Relaxed point defects in Sc4As3Te (Cmmm)

Each is one defect in a periodic cell, named by the atoms that it adds and removes. Nearby atoms may have rearranged, and its site needn't be the most stable one. Unless it was free, the lattice is the bulk crystal's, which may come from another functional.

One interstitial H atom (As12HSc16Te4), relaxed in r2SCAN with the lattice free:
33
Lattice="7.9264 0 0 11.8896 5.5794 -7.885 -23.7792 0 15.77" pbc="T T T"
Te 11.887 5.55 -5.971
Sc 6.069 5.56 -3.936
Sc 9.779 5.56 -3.936
Sc 3.961 2.695 -1.978
Sc 7.924 2.853 -1.99
As 7.924 5.54 -1.986
As 1.986 2.732 -0.006
As 5.935 2.732 -0.006
Sc 1.801 5.498 -0.006
Sc 6.121 5.498 -0.006
Sc 3.961 2.695 1.966
Sc -0.002 2.853 1.979
As -0.002 5.54 1.974
As 3.961 0.058 2.088
Sc -1.857 5.56 3.924
Sc 1.852 5.56 3.924
As -1.969 2.775 3.951
As 1.964 2.775 3.951
Te -7.929 0.015 5.927
Sc -3.966 2.66 5.885
Sc -7.929 2.952 6.024
Te -3.966 5.55 5.959
As -9.986 2.678 7.879
As -5.872 2.678 7.879
H -7.929 4.263 7.879
Sc -9.621 5.44 7.879
Sc -6.237 5.44 7.879
Sc -7.929 2.952 9.734
Te -7.929 0.015 9.831
Sc -11.892 2.66 9.873
As -13.888 2.775 11.807
As -9.896 2.775 11.807
As -19.818 0.058 13.67

One interstitial O atom (As24OSc32Te8), relaxed in r2SCAN with the lattice free:
65
Lattice="-7.9396 0 -7.8859 0 -11.1849 7.886 -15.8792 -22.3698 15.7719" pbc="T T T"
Sc -9.768 -5.604 -3.929
As -7.901 -5.579 -1.993
Sc -3.967 -2.753 -2
Sc -11.907 -8.627 -1.761
Sc -13.55 -11.044 -0.014
Sc -10.263 -11.044 -0.014
O -11.907 -9.798 -0.014
As -9.674 -8.229 -0.014
Sc -6.072 -5.573 -0.014
As -2.002 -2.781 -0.014
Te -7.995 -11.185 1.911
Sc -11.907 -13.938 1.972
Sc -7.871 -8.277 1.988
Te -3.967 -5.628 1.983
As -11.907 -11.344 2.188
Sc -5.837 -11.203 3.862
Sc -14.046 -16.789 3.957
As -13.898 -14.009 3.962
As -9.916 -14.009 3.962
Sc -10.037 -11.203 3.996
As -5.928 -8.404 3.972
As -2.006 -8.404 3.972
As -3.967 -11.344 5.67
Sc -15.942 -19.462 5.87
As -15.913 -16.764 5.893
Te -11.907 -16.844 5.926
Sc -7.912 -14.082 5.895
Sc -11.907 -13.92 5.931
Te -7.879 -11.185 5.948
As -17.9 -19.564 7.872
As -14.139 -19.414 7.872
Sc -14.088 -16.728 7.872
Sc -9.725 -16.728 7.872
As -9.906 -13.97 7.872
As -5.932 -13.966 7.872
Sc -11.907 -19.812 9.619
As -19.846 -22.4 9.817
Te -15.818 -22.37 9.796
Te -11.907 -16.844 9.818
Sc -7.912 -14.082 9.849
Sc -15.942 -19.462 9.874
As -7.901 -16.764 9.851
Sc -17.976 -22.388 11.748
As -21.837 -25.193 11.782
As -17.856 -25.193 11.782
As -13.868 -19.589 11.772
As -9.946 -19.589 11.772
Sc -9.768 -16.789 11.787
Sc -13.777 -22.388 11.882
Sc -23.751 -30.647 13.756
Te -19.846 -27.998 13.761
Sc -15.901 -25.267 13.781
Te -15.935 -22.37 13.833
As -11.907 -22.4 13.813
Sc -11.907 -19.704 13.771
As -21.793 -30.749 15.758
Sc -17.741 -27.943 15.758
As -13.907 -25.155 15.758
Sc -13.742 -22.355 15.758
Sc -10.071 -22.355 15.758
Sc -19.846 -30.889 17.745
As -15.913 -27.949 17.737
Sc -15.901 -25.267 17.735
Sc -11.907 -25.104 17.699
Sc -14.046 -27.974 19.673

One interstitial B atom (As24BSc32Te8), relaxed in r2SCAN with the lattice free:
65
Lattice="-7.868 0 -7.9382 7.868 -11.1759 0 15.736 -22.3519 15.8764" pbc="T T T"
Sc 2.091 -11.209 -4.031
Sc -1.806 -5.568 -3.966
As -1.921 -8.382 -3.899
As 3.937 -11.258 -2.166
Sc 3.937 -13.88 -1.989
Sc 0.024 -8.28 -2.018
As 0.012 -5.584 -1.986
Sc -0.019 -2.889 -1.992
Te 0.065 -11.172 -1.946
As 5.945 -19.548 -0.005
Sc 6.067 -16.752 -0.005
As 1.984 -13.953 -0.005
As 5.889 -13.953 -0.005
Sc 2.324 -11.046 -0.005
Sc 5.55 -11.046 -0.005
B 3.937 -9.16 -0.005
As 2.082 -8.28 -0.005
As 5.791 -8.28 -0.005
Sc 1.822 -5.48 -0.005
Te 7.933 -22.348 1.935
Te 7.808 -11.172 1.935
Sc 7.892 -19.456 2.007
As 7.88 -16.76 1.975
Sc 7.849 -14.065 1.981
Sc 3.937 -13.88 1.979
Te 3.937 -5.61 1.987
As 3.937 -11.258 2.155
Sc 3.937 -8.537 2.251
As 5.947 -19.558 3.889
As 9.831 -13.983 3.946
Sc 9.959 -22.385 4.021
As 9.794 -19.558 4.039
Sc 6.062 -16.744 3.955
Sc 9.679 -16.744 3.973
As 5.91 -13.983 3.982
Sc 5.782 -11.21 4.021
Sc 7.849 -19.456 5.921
Sc 7.892 -14.065 5.946
Sc 11.805 -25.057 5.959
As 11.805 -22.363 5.978
Sc 11.805 -19.673 5.988
As 7.861 -16.76 5.952
Te 11.805 -16.776 5.955
Sc 13.919 -27.832 7.933
As 9.828 -25.115 7.933
As 13.781 -25.115 7.933
Sc 9.978 -22.34 7.933
Sc 13.632 -22.34 7.933
As 9.796 -19.548 7.933
Sc 9.674 -16.752 7.933
Sc 15.717 -30.632 9.945
As 15.729 -27.936 9.913
Sc 15.76 -25.241 9.919
Sc 11.805 -25.057 9.907
As 11.805 -22.363 9.888
Sc 11.805 -19.673 9.878
Te 11.805 -16.776 9.911
As 17.662 -30.734 11.827
Sc 13.651 -22.385 11.845
Sc 17.547 -27.92 11.893
As 13.778 -25.159 11.884
As 17.699 -25.159 11.92
Sc 19.673 -30.889 13.615
Te 19.673 -27.961 13.879
Te 15.676 -22.348 13.931

One interstitial Ni atom (As24NiSc32Te8), relaxed in r2SCAN with the lattice free:
65
Lattice="-7.9165 0 -7.8924 0 -11.1753 7.8924 -15.833 -22.3505 15.7849" pbc="T T T"
Sc -7.926 -8.309 -1.984
As -7.924 -5.615 -1.983
As -9.899 -8.397 -0.005
Sc -6.143 -5.681 -0.005
Ni -3.956 -4.142 -0.005
As -11.872 -11.161 1.98
Te -7.925 -11.202 1.966
Sc -7.926 -8.309 1.974
Te -3.956 -5.625 2.002
Sc -11.872 -13.82 2.105
Sc -5.783 -11.174 3.925
As -5.934 -8.397 3.934
Sc -1.812 -5.61 3.944
As -13.868 -13.982 3.968
As -9.877 -13.982 3.968
Sc -10.045 -11.174 3.957
Sc -15.818 -19.484 5.908
As -15.82 -16.79 5.91
Te -11.872 -16.773 5.907
Sc -7.909 -14.099 5.915
Sc -11.872 -13.881 5.934
Te -7.903 -11.202 5.916
As -3.956 -11.161 5.901
Sc -3.956 -8.486 5.911
As -17.8 -19.601 7.887
As -13.845 -19.572 7.887
Sc -13.993 -16.791 7.887
Sc -9.751 -16.791 7.887
As -9.884 -13.994 7.887
As -5.925 -13.984 7.887
Sc -5.77 -11.179 7.887
Sc -2.142 -11.179 7.887
Sc -19.789 -25.056 9.841
As -19.789 -22.372 9.852
Te -15.819 -22.377 9.858
Sc -11.872 -19.661 9.864
Sc -15.818 -19.484 9.866
Te -11.872 -16.773 9.867
As -7.924 -16.79 9.864
Sc -7.909 -14.099 9.859
As -21.784 -25.158 11.806
As -17.793 -25.158 11.806
Sc -17.961 -22.349 11.817
Sc -13.699 -22.349 11.849
As -13.851 -19.572 11.841
As -9.893 -19.572 11.841
Sc -9.728 -16.785 11.83
Sc -6.099 -16.785 11.837
Sc -19.789 -24.996 13.669
Te -19.789 -27.976 13.772
Sc -15.836 -25.275 13.808
Te -15.841 -22.377 13.809
As -11.872 -22.372 13.815
Sc -11.872 -19.689 13.816
As -21.777 -30.776 15.78
Sc -17.602 -28.032 15.78
As -17.819 -25.159 15.78
As -13.86 -25.169 15.78
Sc -13.7 -22.377 15.78
Sc -10.044 -22.377 15.78
Sc -19.789 -30.865 17.743
As -15.82 -27.966 17.757
Sc -15.836 -25.275 17.751
As -17.81 -30.748 19.718
Sc -14.016 -27.96 19.722

One interstitial F atom (As24FSc32Te8), relaxed in r2SCAN with the lattice free:
65
Lattice="-7.9338 0 -7.8857 0 -11.183 7.8857 -15.8676 -22.3659 15.7713" pbc="T T T"
Sc -9.776 -5.592 -3.937
Sc -7.893 -8.263 -2.005
As -7.916 -5.57 -1.996
Sc -3.98 -2.741 -2.015
Sc -13.637 -11.134 -0.018
Sc -10.191 -11.134 -0.018
F -11.914 -9.78 -0.018
As -9.731 -8.25 -0.018
Sc -6.091 -5.567 -0.018
As -2.015 -2.774 -0.018
Te -7.993 -11.172 1.921
Sc -11.914 -13.924 1.979
Sc -7.893 -8.263 1.969
Te -3.98 -5.615 1.973
As -11.914 -11.309 2.139
Sc -14.052 -16.775 3.949
Sc -5.838 -11.203 3.865
As -13.902 -13.995 3.952
As -9.926 -13.995 3.952
Sc -10.056 -11.203 3.984
As -5.945 -8.395 3.955
As -2.015 -8.395 3.955
As -3.98 -11.309 5.71
Sc -15.935 -19.446 5.88
As -15.912 -16.753 5.889
Te -11.914 -16.814 5.922
Sc -7.93 -14.071 5.89
Sc -11.914 -13.9 5.921
Te -7.901 -11.172 5.928
Sc -3.98 -8.558 5.981
As -17.897 -19.555 7.867
As -14.097 -19.433 7.867
Sc -14.095 -16.73 7.867
Sc -9.733 -16.73 7.867
As -9.917 -13.963 7.867
As -5.945 -13.957 7.867
Sc -19.848 -25.082 9.814
As -19.848 -22.385 9.813
Te -15.835 -22.355 9.807
Sc -11.914 -19.741 9.754
Te -11.914 -16.814 9.813
As -7.916 -16.753 9.845
Sc -7.93 -14.071 9.844
Sc -15.935 -19.446 9.855
As -21.836 -25.178 11.783
As -17.859 -25.178 11.783
Sc -17.99 -22.386 11.751
As -13.879 -19.578 11.78
As -9.949 -19.578 11.78
Sc -9.776 -16.775 11.786
Sc -13.772 -22.386 11.87
Te -19.848 -27.981 13.762
Sc -15.898 -25.254 13.776
Te -15.927 -22.355 13.813
As -11.914 -22.385 13.807
Sc -11.914 -19.69 13.773
As -21.799 -30.738 15.753
Sc -17.737 -27.933 15.753
As -13.911 -25.146 15.753
Sc -13.749 -22.35 15.753
Sc -10.079 -22.35 15.753
Sc -19.848 -30.872 17.733
As -15.912 -27.936 17.731
Sc -15.898 -25.254 17.73
Sc -14.052 -27.958 19.672

One interstitial N atom (As24NSc32Te8), relaxed in r2SCAN with the lattice free:
65
Lattice="-7.9569 -0.0397 -7.8681 7.901 -11.1475 0 15.8021 -22.2951 15.7362" pbc="T T T"
As -2.017 -8.395 -7.836
As -5.971 -2.821 -7.824
Te 0.005 -11.209 -5.851
Te -4.029 -5.574 -5.868
Sc -4.025 -2.628 -5.715
N 3.001 -13.196 -3.931
Sc 2.253 -11.28 -3.931
As -2.016 -8.395 -3.931
Sc -1.846 -5.59 -3.931
Sc 3.876 -13.775 -2.147
Te 3.872 -16.721 -1.993
Te 0.005 -11.209 -2.01
Sc 3.945 -8.433 -1.956
Sc -0.018 -8.287 -1.976
As -0.014 -5.597 -1.97
Sc 0.02 -2.902 -1.954
As 4.022 -11.082 -1.913
As 5.851 -13.952 -0.065
As 5.884 -19.542 -0.026
Sc 6.03 -16.763 -0.03
As 1.93 -13.969 -0.037
Sc 2.125 -11.167 -0.012
Sc 5.809 -11.154 0.042
As 1.962 -8.376 0.005
Sc 1.801 -5.59 0.008
Sc 7.745 -14.076 1.844
Sc 7.853 -19.454 1.944
As 7.837 -16.775 1.947
Te 7.883 -22.34 1.951
Te 3.897 -16.742 1.953
Sc 3.904 -13.851 1.954
As 3.942 -11.159 1.968
Sc 3.952 -8.46 1.983
As 9.846 -25.133 3.937
Sc 10.014 -22.355 3.937
As 9.848 -19.604 3.937
As 5.882 -19.533 3.937
Sc 9.651 -16.929 3.937
Sc 6.022 -16.752 3.937
As 9.411 -14.242 3.937
As 5.852 -13.961 3.937
Sc 5.765 -11.167 3.937
Te 11.798 -27.889 5.922
Sc 11.805 -24.999 5.921
Te 7.883 -22.34 5.924
As 11.843 -22.306 5.907
Sc 11.853 -19.607 5.892
Sc 7.853 -19.454 5.93
As 7.837 -16.775 5.928
Sc 7.745 -14.076 6.031
Sc 13.71 -22.302 7.832
Sc 13.931 -27.91 7.905
As 13.752 -25.1 7.94
Sc 10.026 -22.315 7.886
As 9.863 -19.524 7.87
Sc 9.702 -16.737 7.867
As 15.788 -27.892 9.845
Sc 15.822 -25.197 9.829
As 11.923 -22.23 9.788
Sc 11.846 -19.581 9.83
Sc 15.784 -30.582 9.851
As 17.774 -30.666 11.806
Sc 17.629 -27.878 11.806
As 13.933 -25.087 11.806
Sc 13.737 -22.246 11.806

One interstitial C atom (As24CSc32Te8), relaxed in r2SCAN with the lattice free:
65
Lattice="-7.9149 -0.0245 -7.9016 7.8803 -11.1675 0 15.7607 -22.3349 15.8032" pbc="T T T"
Te -3.939 -5.61 -5.936
As 1.945 -13.983 -3.984
Sc 2.054 -11.187 -4.034
As -1.976 -8.392 -3.96
Sc -1.802 -5.585 -3.963
As 3.895 -11.279 -2.174
Te 3.941 -16.783 -1.995
Sc 3.943 -13.889 -1.976
Te -0.005 -11.187 -1.972
Sc -0.045 -8.287 -2.049
As 0.012 -5.585 -1.976
Sc -0.021 -2.88 -1.975
Sc 3.951 -8.514 -1.942
As 5.915 -19.553 -0.005
Sc 6.065 -16.75 -0.005
As 1.965 -14.001 -0.005
As 5.893 -13.942 -0.005
Sc 2.165 -11.148 -0.005
Sc 5.384 -10.776 -0.005
C 3.484 -9.427 -0.005
As 1.87 -8.313 -0.005
Sc 1.842 -5.483 -0.005
Te 7.795 -11.146 1.886
Sc 3.951 -8.514 1.932
Te 7.875 -22.355 1.961
Sc 7.836 -19.455 2.038
Te 3.941 -16.783 1.984
As 7.893 -16.753 1.965
Sc 7.86 -14.047 1.965
Sc 3.943 -13.889 1.966
As 3.895 -11.279 2.163
As 5.904 -19.56 3.95
Sc 9.718 -16.739 3.935
As 9.825 -25.15 3.973
Sc 9.935 -22.355 4.024
As 9.864 -19.544 3.95
Sc 6.079 -16.752 3.953
As 5.916 -13.979 3.963
Sc 5.773 -11.176 3.973
Te 11.821 -27.945 5.925
Sc 11.814 -25.043 5.941
As 11.813 -22.346 5.942
Sc 11.838 -19.654 5.928
Sc 7.916 -19.438 5.914
As 7.916 -16.738 5.915
Sc 7.908 -14.058 5.909
As 13.968 -30.538 7.896
Sc 13.977 -27.868 7.896
As 9.823 -25.115 7.896
As 13.802 -25.104 7.896
Sc 9.982 -22.322 7.896
Sc 13.645 -22.32 7.896
As 9.896 -19.531 7.896
Sc 9.743 -16.742 7.896
Sc 15.796 -30.606 9.879
As 15.797 -27.905 9.878
Sc 15.788 -25.226 9.883
Sc 11.814 -25.043 9.852
As 11.813 -22.346 9.851
Sc 11.838 -19.654 9.864
As 17.744 -30.712 11.842
As 13.797 -25.147 11.829
Sc 13.653 -22.343 11.82
Sc 17.598 -27.906 11.858
Te 15.675 -22.314 13.907

One interstitial P atom (As24PSc32Te8), relaxed in r2SCAN with the lattice free:
65
Lattice="-7.9013 0.0005 -7.8551 -0.0215 -11.2734 7.8777 -15.9298 -22.5178 15.8401" pbc="T T T"
Sc -9.714 -5.638 -3.897
As -7.894 -5.726 -1.953
P -5.395 -3.714 -0.489
Sc -13.658 -10.869 0.017
As -9.879 -8.485 0.033
Sc -6.095 -6.064 0.039
As -11.869 -11.259 2.014
Te -7.896 -11.321 1.985
Sc -7.933 -8.424 2.029
Te -3.922 -5.698 1.983
Sc -16.026 -14.277 2.205
As -13.871 -14.122 4.004
As -9.891 -14.126 3.97
Sc -10.047 -11.339 3.959
Sc -5.776 -11.308 3.963
As -5.93 -8.486 3.959
Sc -11.861 -14.028 5.928
Te -7.939 -11.286 5.937
As -3.956 -11.262 5.924
Sc -3.923 -8.543 5.887
Sc -15.838 -19.633 5.968
As -15.847 -16.927 5.967
Te -11.887 -16.923 5.957
Sc -7.731 -14.271 6.081
As -13.871 -19.554 7.941
Sc -9.745 -16.944 7.91
As -9.928 -14.131 7.928
Sc -2.137 -11.296 7.889
As -17.845 -19.748 7.952
Sc -14.048 -16.835 7.95
As -6.438 -13.309 8.38
Sc -4.106 -14.019 9.696
Sc -19.844 -25.275 9.924
As -19.846 -22.567 9.94
Sc -11.869 -19.827 9.914
Sc -15.896 -19.587 9.936
As -7.928 -16.976 9.875
Te -11.899 -16.92 9.9
Te -15.915 -22.472 9.958
Sc -6.109 -16.932 11.836
As -21.821 -25.372 11.898
As -17.874 -25.384 11.909
Sc -13.741 -22.55 11.871
Sc -18.033 -22.496 11.906
As -9.908 -19.781 11.861
As -13.894 -19.749 11.88
Sc -9.762 -17.001 11.86
Sc -19.715 -25.219 13.747
Te -19.8 -28.294 13.829
As -11.903 -22.602 13.825
Sc -11.895 -19.905 13.826
Sc -15.871 -25.492 13.86
Te -15.892 -22.576 13.86
As -21.84 -31.194 15.841
Sc -17.707 -28.215 15.814
As -17.859 -25.363 15.832
As -13.906 -25.379 15.819
Sc -13.743 -22.647 15.81
Sc -10.105 -22.558 15.824
Sc -19.876 -31.136 17.811
As -15.908 -28.165 17.813
Sc -15.929 -25.465 17.832
As -17.901 -30.988 19.776
Sc -14.067 -28.225 19.766
Sc -15.937 -30.943 21.729

One interstitial S atom (As24SSc32Te8), relaxed in r2SCAN with the lattice free:
65
Lattice="-7.995 0.065 -7.8996 -7.9034 -11.1745 0 -15.8068 -22.3489 15.7991" pbc="T T T"
Sc -13.833 -11.056 -3.946
As -9.959 -8.185 -3.946
Sc -9.797 -5.478 -3.946
As -6.094 -2.723 -3.946
Sc -15.922 -14.024 -1.986
Sc -7.94 -8.259 -1.984
As -7.95 -5.55 -1.981
As -12.025 -11.023 -1.915
Sc -11.975 -8.362 -1.927
Sc -4.131 -2.574 -1.88
Sc -17.67 -16.73 0.008
As -13.861 -13.918 -0.031
Sc -10.112 -11.116 -0.009
As -9.943 -8.335 0.004
Sc -6.075 -5.603 -0.05
Sc -13.812 -11.07 0.062
Sc -15.692 -14.085 1.798
As -15.772 -16.807 1.924
Te -7.949 -11.183 1.949
Sc -7.909 -8.295 1.936
Sc -19.845 -19.586 1.995
Te -19.785 -16.625 2.037
Sc -11.867 -13.821 1.989
As -11.929 -11.12 1.982
Te -3.941 -5.547 1.952
As -24.944 -25.701 3.953
Sc -21.66 -22.309 3.953
As -17.83 -19.669 3.953
Sc -17.577 -17.07 3.953
Sc -13.97 -16.762 3.953
As -9.893 -13.957 3.953
As -13.78 -13.944 3.953
Sc -10.085 -11.2 3.953
As -5.946 -8.36 3.953
Te -27.689 -27.8 5.869
As -19.832 -22.294 5.924
Sc -19.845 -19.586 5.911
Sc -11.867 -13.821 5.918
Sc -15.812 -19.47 5.971
As -15.772 -16.807 5.982
Te -11.844 -16.722 5.955
Te -7.949 -11.183 5.958
Sc -23.595 -25.259 6.108
Sc -21.716 -22.245 7.845
Sc -25.573 -27.904 7.899
As -21.764 -25.092 7.937
Sc -18.015 -22.291 7.915
As -17.846 -19.509 7.903
As -9.894 -13.953 7.94
As -13.848 -19.543 7.954
Sc -13.978 -16.777 7.956
Sc -27.782 -30.71 9.833
Sc -19.938 -24.923 9.787
As -19.929 -22.198 9.821
As -23.757 -27.899 9.887
Sc -23.825 -25.198 9.892
Sc -15.843 -19.433 9.89
Te -15.911 -22.396 9.952
Sc -21.921 -27.889 11.853
S -18.662 -24.396 11.853
Sc -18.15 -21.952 11.853
As -13.848 -19.543 11.853
Te -15.911 -22.396 13.753
As -21.751 -30.717 15.751
As -17.797 -25.128 15.765
